Relaxed crystal structures

CdCoTc2O6 (R3), relaxed in r2SCAN+U:
{"group": "R3", "cell": {"a": 5.295, "c": 14.323}, "sites": [["Cd", "3a", 0, 0, 0], ["Co", "3a", 0, 0, 0.269], ["Tc", "3a", 0, 0, 0.4758], ["Tc", "3a", 0, 0, 0.7906], ["O", "9b", 0.0193, 0.3959, 0.053], ["O", "9b", 0.0196, 0.6685, 0.5409]]}

CdCoTc2O6 (Pmc21), relaxed in r2SCAN+U:
{"group": "Pmc2_1", "cell": {"a": 7.65, "b": 5.262, "c": 5.42}, "sites": [["Co", "2a", 0, 0.7163, 0.06], ["Cd", "2b", 0.5, 0.7629, 0.9449], ["Tc", "4c", 0.2424, 0.7535, 0.4969], ["O", "2a", 0, 0.8924, 0.4346], ["O", "2b", 0.5, 0.6429, 0.5351], ["O", "4c", 0.1726, 0.4461, 0.297], ["O", "4c", 0.3058, 0.0548, 0.6964]]}

CdCoTc2O6 (R-3), relaxed in r2SCAN+U:
{"group": "R-3", "cell": {"a": 5.278, "c": 28.88}, "sites": [["Tc", "6c", 0, 0, 0.0743], ["Cd", "6c", 0, 0, 0.1832], ["Co", "6c", 0, 0, 0.3202], ["Tc", "6c", 0, 0, 0.4167], ["O", "18f", 0.6835, 0.9624, 0.1184], ["O", "18f", 0.3148, 0.0081, 0.3745]]}
